Relaxed crystal structures

CsNaZnO2 (C2/c), relaxed in r2SCAN:
{"group": "C2/c", "cell": {"a": 6.507, "b": 10.357, "c": 5.61, "beta": 119.02}, "sites": [["Cs", "4e", 0, 0.1241, 0.25], ["Na", "4e", 0, 0.7623, 0.25], ["Zn", "4e", 0, 0.4899, 0.25], ["O", "8f", 0.1662, 0.3946, 0.0865]]}

Na4GeO4 (I-42m), relaxed in r2SCAN:
{"group": "I-42m", "cell": {"a": 5.396, "c": 8.547}, "sites": [["Ge", "2a", 0, 0, 0], ["Na", "4d", 0, 0.5, 0.25], ["Na", "4e", 0, 0, 0.3425], ["O", "8i", 0.1881, 0.1881, 0.1224]]}

Na4GeO4 (P1), no spin, relaxed in r2SCAN:
{"group": "P1", "cell": {"a": 5.547, "b": 5.587, "c": 5.727, "alpha": 57.23, "beta": 71.4, "gamma": 98.18}, "sites": [["Ge", "1a", 0, 0, 0], ["O", "1a", 1.11, 0.1335, 0.1862], ["O", "1a", 0.6892, 0.6696, 0.2643], ["O", "1a", 0.9537, 0.3032, 0.7037], ["O", "1a", 0.2835, -0.0636, 0.8207], ["Na", "1a", 0.7538, 0.2047, 0.438], ["Na", "1a", 0.1686, 0.7522, 0.5903], ["Na", "1a", 0.5508, 0.347, 0.7879], ["Na", "1a", 0.3139, 0.5129, 0.2279]]}

Na3GeO3 (R-3), relaxed in r2SCAN:
{"group": "R-3", "cell": {"a": 8.876, "c": 8.958}, "sites": [["Ge", "6c", 0, 0, 0.1339], ["O", "18f", 0.1644, 0.9578, 0.1976], ["Na", "18f", 0.3805, 0.0932, 0.0015]]}

Na6Ge2O7 (C2), relaxed in r2SCAN:
{"group": "C2", "cell": {"a": 10.065, "b": 5.34, "c": 8.629, "beta": 118.76}, "sites": [["Na", "4c", 0.1052, 0, 0.9391], ["Na", "4c", 0.1088, 0.9531, 0.4258], ["Na", "4c", 0.1364, 0.47, 0.6625], ["Ge", "4c", 0.1395, 0.493, 0.2104], ["O", "2a", 0, 0.353, 0], ["O", "4c", 0.0987, 0.3912, 0.376], ["O", "4c", 0.1305, 0.8168, 0.1888], ["O", "4c", 0.1775, 0.8884, 0.7365]]}

Na2GeO3 (Cmc21), relaxed in r2SCANh:
{"group": "Cmc2_1", "cell": {"a": 10.83, "b": 6.2, "c": 4.873}, "sites": [["Na", "8b", 0.1677, 0.3389, 0], ["Ge", "4a", 0, 0.1641, 0.5377], ["O", "8b", 0.1365, 0.2958, 0.4766], ["O", "4a", 0, 0.1049, 0.9022]]}

Na2GeO3 (C2/m), relaxed in r2SCANh:
{"group": "C2/m", "cell": {"a": 5.168, "b": 8.95, "c": 5.624, "beta": 108.37}, "sites": [["Ge", "4g", 0, 0.1675, 0], ["Na", "2b", 0, 0.5, 0], ["Na", "2c", 0, 0, 0.5], ["Na", "4h", 0, 0.3435, 0.5], ["O", "4i", 0.1889, 0, 0.1988], ["O", "8j", 0.2582, 0.3103, 0.1989]]}

Na6Ge2O7 (P-421m), relaxed in r2SCAN:
{"group": "P-42_1m", "cell": {"a": 8.787, "c": 5.303}, "sites": [["Ge", "4e", 0.1365, 0.3635, 0.8127], ["O", "2c", 0, 0.5, 0.6726], ["O", "4e", 0.1227, 0.3773, 0.139], ["O", "8f", 0.0963, 0.1781, 0.7109], ["Na", "8f", 0.0859, 0.1395, 0.2708], ["Na", "4e", 0.3806, 0.1194, 0.683]]}

Na6Ge2O7 (C2/c), relaxed in r2SCAN:
{"group": "C2/c", "cell": {"a": 10.031, "b": 5.386, "c": 17.271, "beta": 119.03}, "sites": [["Na", "8f", 0.1048, 0.5751, 0.2198], ["Na", "8f", 0.1102, 0.5314, 0.4627], ["Na", "8f", 0.8652, 0.0474, 0.418], ["Ge", "8f", 0.1408, 0.0679, 0.3554], ["O", "4e", 0, 0.9285, 0.25], ["O", "8f", 0.0998, 0.9631, 0.4376], ["O", "8f", 0.1318, 0.389, 0.3448], ["O", "8f", 0.8239, 0.4621, 0.3814]]}
